Relaxed structures: R-3m NaYS2(0001) on Fm-3m CaF2(111)

2 cells of NaYS2(0001) on 2 of CaF2(111), with [11-20] along [10-1]; the film is strained by −3.1% and −3.1% in the plane and +2.3% along its normal. The learned potential PET-MAD placed the film on the substrate, for up to three pairs of terminations. DFT then relaxed up to 6 Å on each side of the interface, with the rest of the substrate held and the rest of the film rigid, and the same atoms of each slab alone.

The interface (12 Ca, 24 F, 6 Na, 12 S and 6 Y atoms), relaxed in r2SCAN+rVV10:
60
Lattice="3.8374 0 0 0 6.6465 0 0 0 51.2" pbc="T T F"
F 0.004 0.002 6.607
F 1.923 3.325 6.607
Ca 1.921 1.106 7.416
Ca 0.002 4.429 7.416
F 0.004 2.216 8.206
F 1.923 5.539 8.206
F 1.919 1.107 9.748
F 0 4.431 9.748
Ca 3.834 2.215 10.532
Ca 1.915 5.538 10.532
F 1.919 3.322 11.321
F 0 6.645 11.321
F 0 2.216 12.892
F 1.919 5.539 12.892
Ca 0 0 13.675
Ca 1.919 3.323 13.675
F 1.919 1.108 14.459
F 0 4.431 14.459
F 0 0 16.025
F 1.919 3.323 16.025
Ca 1.919 1.108 16.808
Ca 0 4.431 16.808
F 0 2.216 17.592
F 1.919 5.539 17.592
F 1.919 1.103 19.158
F 0.001 4.435 19.16
Ca 0.001 2.24 19.948
Ca 1.919 5.513 19.935
F 0.001 0.024 20.689
F 1.92 3.295 20.747
F 1.92 5.476 22.262
F 0.002 2.289 22.352
Ca 0.003 0.047 22.932
Ca 1.92 3.27 23.254
F 1.921 0.973 23.758
F 0 4.616 23.906
Na 1.928 5.729 25.219
S 1.927 3.437 26.543
S 0.009 0.188 26.622
Y 0.009 4.559 28.127
Y 1.927 1.276 28.168
S 0.009 2.372 29.727
S 1.927 5.678 29.695
Na 0.009 0.148 31.509
Na 1.928 3.471 31.509
S 1.928 1.257 33.298
S 0.009 4.58 33.298
Y 0.01 2.364 34.862
Y 1.929 5.687 34.862
S 0.009 0.148 36.427
S 1.928 3.471 36.427
Na 1.928 1.256 38.215
Na 0.009 4.579 38.215
S 0.008 2.38 40.004
S 1.927 5.67 40.012
Y 0.008 0.167 41.551
Y 1.927 3.455 41.586
S 1.928 1.26 43.11
S 0.009 4.573 43.156
Na 1.929 5.715 44.546

The strained slab of R-3m NaYS2(0001) alone (6 Na, 12 S and 6 Y atoms), relaxed in r2SCAN+rVV10:
24
Lattice="3.8374 0 0 0 6.6465 0 0 0 33.6" pbc="T T F"
Na 1.933 5.654 7.119
S 0.014 0.151 8.506
S 1.934 3.462 8.553
Y 1.935 1.269 10.073
Y 0.015 4.556 10.112
S 0.014 2.342 11.657
S 1.933 5.7 11.65
Na 0.013 0.144 13.444
Na 1.931 3.467 13.444
S 1.931 1.253 15.233
S 0.013 4.577 15.233
Y 0.014 2.36 16.797
Y 1.932 5.683 16.797
S 0.013 0.144 18.362
S 1.932 3.467 18.362
Na 1.931 1.252 20.15
Na 0.013 4.575 20.15
S 0.012 2.376 21.94
S 1.931 5.667 21.947
Y 0.012 0.163 23.486
Y 1.931 3.451 23.521
S 1.932 1.256 25.045
S 0.012 4.569 25.091
Na 1.932 5.711 26.482
